Relaxed structures: P-3m1 MgCl2(0001) on P-3m1 Mg3Nb6O11(10-10)

4 cells of MgCl2(0001) on 1 of Mg3Nb6O11(10-10), with [1-100] along [1-210]; the film is strained by +3.0% and −3.7% in the plane and +0.3% along its normal. The learned potential PET-MAD placed the film on the substrate, for up to three pairs of terminations. DFT then relaxed up to 6 Å on each side of the interface, with the rest of the substrate held and the rest of the film rigid, and the same atoms of each slab alone.

The interface (32 Cl, 31 Mg, 30 Nb and 55 O atoms), relaxed in r2SCAN+rVV10:
148
Lattice="6.0312 0 0 0 7.4452 0 0 0 61.44" pbc="T T F"
O 4.824 3.696 6.82
O 3 5.991 7.741
Nb 5.971 2.555 7.808
Mg 3.034 0.416 7.946
O 0.068 6.155 7.896
O 1.443 1.285 8.544
Nb 4.674 4.863 8.473
O 4.641 1.26 8.601
Nb 1.466 4.984 8.66
O 3.043 3.733 9.391
Mg 0.011 0.005 9.461
Nb 1.42 2.619 10.2
Nb 4.659 2.612 10.214
O 4.619 6.17 10.222
O 1.441 6.153 10.287
Nb 6.011 4.863 11.038
O 0.022 1.3 11.053
O 3.03 1.413 11.135
Mg 3.067 6.892 11.207
O 1.503 3.713 12.028
O 4.513 3.724 12.021
Mg 0 0.567 12.911
O 0 6.053 12.911
Nb 3.016 2.581 13.038
O 3.016 6.161 13.021
O 1.603 1.284 13.836
O 4.428 1.284 13.836
Nb 1.618 4.864 13.845
Nb 4.413 4.864 13.845
Mg 3.016 0 14.652
O 0 3.723 14.652
Nb 1.618 2.581 15.459
Nb 4.413 2.581 15.459
O 1.603 6.161 15.467
O 4.428 6.161 15.467
O 3.016 1.284 16.283
Nb 3.016 4.864 16.266
O 0 1.393 16.393
Mg 0 6.878 16.393
O 1.508 3.723 17.264
O 4.523 3.723 17.264
Mg 3.016 0.567 18.134
O 3.016 6.053 18.134
O 0 6.161 18.244
Nb 0 2.581 18.262
O 1.413 1.284 19.06
O 4.619 1.284 19.06
Nb 1.398 4.864 19.068
Nb 4.634 4.864 19.068
Mg 0 0 19.875
O 3.016 3.723 19.875
Nb 1.398 2.581 20.682
Nb 4.634 2.581 20.682
O 1.413 6.161 20.691
O 4.619 6.161 20.691
O 0 1.284 21.506
Nb 0 4.864 21.489
O 3.016 1.393 21.616
Mg 3.016 6.878 21.616
O 1.508 3.723 22.487
O 4.523 3.723 22.487
Mg 0 0.567 23.357
O 0 6.053 23.357
Nb 3.016 2.581 23.485
O 3.016 6.161 23.467
O 1.603 1.284 24.283
O 4.428 1.284 24.283
Nb 1.618 4.864 24.291
Nb 4.413 4.864 24.291
Mg 3.016 0 25.098
O 0 3.723 25.098
Nb 1.618 2.581 25.905
Nb 4.413 2.581 25.905
O 1.603 6.161 25.914
O 4.428 6.161 25.914
O 3.016 1.284 26.729
Nb 3.016 4.864 26.712
O 0 1.393 26.839
Mg 0 6.878 26.839
O 1.519 3.734 27.717
O 4.524 3.728 27.711
Mg 3.046 0.555 28.561
O 3.029 6.031 28.601
Nb 6.027 2.585 28.691
O 0.026 6.146 28.706
O 1.419 1.281 29.452
O 4.639 1.265 29.47
Nb 4.65 4.84 29.52
Nb 1.411 4.844 29.563
O 3.03 3.711 30.298
Mg 0.001 7.434 30.308
Nb 1.438 2.487 31.077
O 4.599 6.134 31.141
Nb 4.661 2.554 31.173
O 1.414 6.133 31.208
O 0.044 1.278 31.842
O 3.01 1.415 31.884
Mg 3 6.985 31.915
Nb 5.936 4.857 31.967
O 4.537 3.705 32.828
Cl 1.554 3.767 34.055
Cl 4.849 5.916 34.483
Cl 1.801 7.372 34.538
Cl 4.808 1.475 34.613
Mg 3.96 3.671 34.663
Mg 0.698 1.743 36.007
Mg 0.763 5.584 35.974
Mg 3.704 7.432 36.216
Cl 5.647 3.701 36.921
Cl 2.705 1.921 37.216
Cl 2.792 5.418 37.156
Cl 5.831 7.356 37.43
Cl 4.916 1.79 40.326
Cl 1.901 3.651 40.326
Cl 4.916 5.512 40.326
Cl 1.901 7.373 40.326
Mg 0.907 1.79 41.698
Mg 3.923 3.652 41.698
Mg 0.907 5.513 41.698
Mg 3.923 7.374 41.698
Cl 2.93 1.789 43.07
Cl 5.946 3.651 43.07
Cl 2.93 5.512 43.07
Cl 5.946 7.373 43.07
Cl 4.916 1.79 46.186
Cl 1.901 3.651 46.186
Cl 4.916 5.512 46.186
Cl 1.901 7.373 46.186
Mg 0.907 1.79 47.558
Mg 3.923 3.652 47.558
Mg 0.907 5.513 47.558
Mg 3.923 7.374 47.558
Cl 2.93 1.789 48.93
Cl 5.946 3.651 48.93
Cl 2.93 5.512 48.93
Cl 5.946 7.373 48.93
Cl 5.029 1.79 52.002
Cl 2.014 3.652 52.002
Cl 5.029 5.513 52.002
Cl 2.014 7.374 52.002
Mg 1.026 1.792 53.372
Mg 4.042 3.654 53.372
Mg 1.026 5.515 53.372
Mg 4.042 7.376 53.372
Cl 3.052 1.791 54.752
Cl 0.037 3.652 54.752
Cl 3.052 5.513 54.752
Cl 0.037 7.375 54.752

The strained slab of P-3m1 MgCl2(0001) alone (32 Cl and 16 Mg atoms), relaxed in r2SCAN+rVV10:
48
Lattice="6.0312 0 0 0 7.4452 0 0 0 33.6" pbc="T T F"
Cl 4.821 1.748 6.671
Cl 1.808 3.611 6.67
Cl 4.823 5.472 6.67
Cl 1.806 7.334 6.67
Mg 0.817 1.752 8.052
Mg 3.833 3.613 8.052
Mg 0.817 5.474 8.052
Mg 3.832 7.334 8.052
Cl 2.846 1.75 9.422
Cl 5.862 3.611 9.422
Cl 2.845 5.471 9.425
Cl 5.861 7.334 9.423
Cl 4.96 1.747 12.504
Cl 1.945 3.608 12.504
Cl 4.96 5.47 12.504
Cl 1.945 7.331 12.504
Mg 0.951 1.748 13.877
Mg 3.967 3.609 13.877
Mg 0.951 5.47 13.877
Mg 3.967 7.332 13.877
Cl 2.975 1.747 15.249
Cl 5.99 3.608 15.249
Cl 2.975 5.47 15.249
Cl 5.99 7.331 15.249
Cl 4.96 1.747 18.364
Cl 1.945 3.608 18.364
Cl 4.96 5.47 18.364
Cl 1.945 7.331 18.364
Mg 0.951 1.748 19.737
Mg 3.967 3.609 19.737
Mg 0.951 5.47 19.737
Mg 3.967 7.332 19.737
Cl 2.975 1.747 21.109
Cl 5.99 3.608 21.109
Cl 2.975 5.47 21.109
Cl 5.99 7.331 21.109
Cl 5.074 1.748 24.18
Cl 2.058 3.609 24.18
Cl 5.074 5.47 24.18
Cl 2.058 7.332 24.18
Mg 1.071 1.75 25.551
Mg 4.086 3.611 25.551
Mg 1.071 5.473 25.551
Mg 4.086 7.334 25.551
Cl 3.096 1.748 26.93
Cl 0.081 3.61 26.93
Cl 3.096 5.471 26.93
Cl 0.081 7.332 26.93
